Relaxed surfaces of TbNiHg (Cmcm)

Miller indices refer to the conventional cell with roughly a = 3.6 Å, b = 16.7 Å, c = 3.8 Å. A slab's termination, or an adsorbate's site, needn't be the most stable one. Unless it was free, the lattice is the bulk crystal's, which may come from another functional.

A (010) slab (2 Hg, 2 Ni and 2 Tb atoms), relaxed in RPBE:
6
Lattice="3.8189 0 0 0 3.9962 0 0 0 22.238" pbc="T T F"
Hg 0 0.999 7.63
Tb 1.909 2.997 9.573
Ni 0 0.999 10.458
Ni 0 2.997 11.78
Tb 1.909 0.999 12.665
Hg 0 2.997 14.608

A (010) slab with H added as an adsorbate (1 H, 4 Hg, 4 Ni and 4 Tb atoms), relaxed in RPBE with the first 6 atoms held:
13
Lattice="3.8189 3.9962 0 -3.8189 3.9962 0 0 0 22.238" pbc="T T F"
Hg 0 0.999 6.38
Hg 0 4.995 6.38
Tb -1.909 2.997 8.323
Tb 1.909 2.997 8.323
Ni 0 0.999 9.208
Ni 0 4.995 9.208
Ni -0.007 3.043 10.481
Ni 0.007 6.947 10.481
Tb -2.032 5.004 11.506
Tb 2.032 4.986 11.506
H 0 0.999 13.009
Hg -0.039 3.258 13.355
Hg 0.039 6.733 13.355

A (010) slab with H added as an adsorbate (1 H, 4 Hg, 4 Ni and 4 Tb atoms), relaxed in RPBE with the first 6 atoms held:
13
Lattice="3.8189 3.9962 0 -3.8189 3.9962 0 0 0 22.238" pbc="T T F"
Hg 0 0.999 6.38
Hg 0 4.995 6.38
Tb -1.909 2.997 8.323
Tb 1.909 2.997 8.323
Ni 0 0.999 9.208
Ni 0 4.995 9.208
Ni -0.037 2.997 10.511
Ni 0.037 6.993 10.511
Tb -1.909 5.018 11.381
Tb 1.909 4.961 11.565
Hg 0.033 2.944 13.323
Hg -0.033 6.94 13.323
H 1.909 5.993 13.606

A (010) slab with CH3 added as an adsorbate (1 C, 3 H, 4 Hg, 4 Ni and 4 Tb atoms), relaxed in RPBE with the first 6 atoms held:
16
Lattice="3.8189 3.9962 0 -3.8189 3.9962 0 0 0 22.238" pbc="T T F"
Hg 0 0.999 6.38
Hg 0 4.995 6.38
Tb -1.909 2.997 8.323
Tb 1.909 2.997 8.323
Ni 0 0.999 9.208
Ni 0 4.995 9.208
Ni 0 6.993 10.499
Ni 0.007 2.998 10.731
Tb -1.901 4.995 11.386
Tb 1.918 4.997 11.386
Hg 0.041 6.992 13.336
Hg 0.009 2.999 13.434
C 0.054 3.006 15.642
H -0.378 2.068 16.012
H 1.093 3.097 15.98
H -0.532 3.858 16.009
